Relaxed structures: P63/mmc MoS2(0001) on P21/c XeF4(10-2)

10 cells of MoS2(0001) on 2 of XeF4(10-2), with [1-100] along [010]; the film is strained by +3.1% and +2.7% in the plane and −1.0% along its normal. The learned potential PET-MAD placed the film on the substrate, for up to three pairs of terminations. DFT then relaxed up to 6 Å on each side of the interface, with the rest of the substrate held and the rest of the film rigid, and the same atoms of each slab alone.

The strained slab of P63/mmc MoS2(0001) alone (40 Mo and 80 S atoms), relaxed in r2SCAN+rVV10:
120
Lattice="5.6463 0 0 0 16.3656 0 0 0 34.56" pbc="T T F"
S 1.488 0.394 6.566
S 4.311 2.031 6.566
S 1.488 3.667 6.566
S 4.311 5.304 6.566
S 1.488 6.941 6.566
S 4.311 8.577 6.566
S 1.488 10.213 6.566
S 4.311 11.85 6.566
S 1.488 13.487 6.566
S 4.311 15.123 6.566
Mo 3.371 0.394 8.092
Mo 0.548 2.031 8.092
Mo 3.371 3.667 8.092
Mo 0.548 5.304 8.092
Mo 3.371 6.94 8.092
Mo 0.548 8.577 8.092
Mo 3.371 10.213 8.092
Mo 0.548 11.85 8.092
Mo 3.371 13.486 8.092
Mo 0.548 15.123 8.092
S 1.488 0.394 9.618
S 4.311 2.031 9.618
S 1.488 3.667 9.618
S 4.311 5.304 9.618
S 1.488 6.941 9.619
S 4.311 8.577 9.619
S 1.488 10.213 9.619
S 4.311 11.85 9.618
S 1.488 13.487 9.619
S 4.311 15.123 9.618
S 3.373 0.392 12.678
S 0.55 2.028 12.678
S 3.373 3.665 12.678
S 0.55 5.301 12.678
S 3.373 6.938 12.678
S 0.55 8.574 12.678
S 3.373 10.211 12.678
S 0.55 11.848 12.678
S 3.373 13.484 12.678
S 0.55 15.121 12.678
Mo 1.489 0.392 14.21
Mo 4.312 2.029 14.21
Mo 1.489 3.665 14.21
Mo 4.312 5.302 14.21
Mo 1.489 6.938 14.21
Mo 4.312 8.575 14.21
Mo 1.489 10.211 14.21
Mo 4.312 11.848 14.21
Mo 1.489 13.485 14.21
Mo 4.312 15.121 14.21
S 3.372 0.391 15.742
S 0.549 2.028 15.742
S 3.372 3.664 15.742
S 0.549 5.301 15.742
S 3.372 6.938 15.742
S 0.549 8.574 15.742
S 3.372 10.211 15.742
S 0.549 11.847 15.742
S 3.372 13.484 15.742
S 0.549 15.12 15.742
S 1.478 0.388 18.817
S 4.301 2.024 18.817
S 1.478 3.661 18.817
S 4.301 5.297 18.817
S 1.478 6.934 18.817
S 4.301 8.57 18.817
S 1.478 10.207 18.817
S 4.301 11.843 18.817
S 1.478 13.48 18.817
S 4.301 15.117 18.817
Mo 3.362 0.387 20.348
Mo 0.539 2.023 20.348
Mo 3.362 3.66 20.348
Mo 0.539 5.296 20.348
Mo 3.362 6.933 20.348
Mo 0.539 8.569 20.348
Mo 3.362 10.206 20.348
Mo 0.539 11.843 20.348
Mo 3.362 13.479 20.348
Mo 0.539 15.116 20.348
S 1.478 0.386 21.88
S 4.301 2.022 21.88
S 1.478 3.659 21.88
S 4.301 5.296 21.88
S 1.478 6.932 21.88
S 4.301 8.569 21.88
S 1.478 10.205 21.88
S 4.301 11.842 21.88
S 1.478 13.479 21.88
S 4.301 15.115 21.88
S 3.365 0.391 24.917
S 0.542 2.027 24.917
S 3.365 3.664 24.917
S 0.542 5.301 24.917
S 3.365 6.937 24.917
S 0.542 8.574 24.917
S 3.365 10.21 24.917
S 0.542 11.847 24.917
S 3.365 13.483 24.917
S 0.542 15.12 24.917
Mo 1.48 0.39 26.449
Mo 4.303 2.026 26.449
Mo 1.48 3.663 26.449
Mo 4.303 5.299 26.449
Mo 1.48 6.936 26.449
Mo 4.303 8.572 26.449
Mo 1.48 10.209 26.449
Mo 4.303 11.846 26.449
Mo 1.48 13.482 26.449
Mo 4.303 15.119 26.449
S 3.364 0.39 27.98
S 0.541 2.026 27.98
S 3.364 3.663 27.98
S 0.541 5.299 27.98
S 3.364 6.936 27.98
S 0.541 8.572 27.98
S 3.364 10.209 27.98
S 0.541 11.846 27.98
S 3.364 13.482 27.98
S 0.541 15.119 27.98
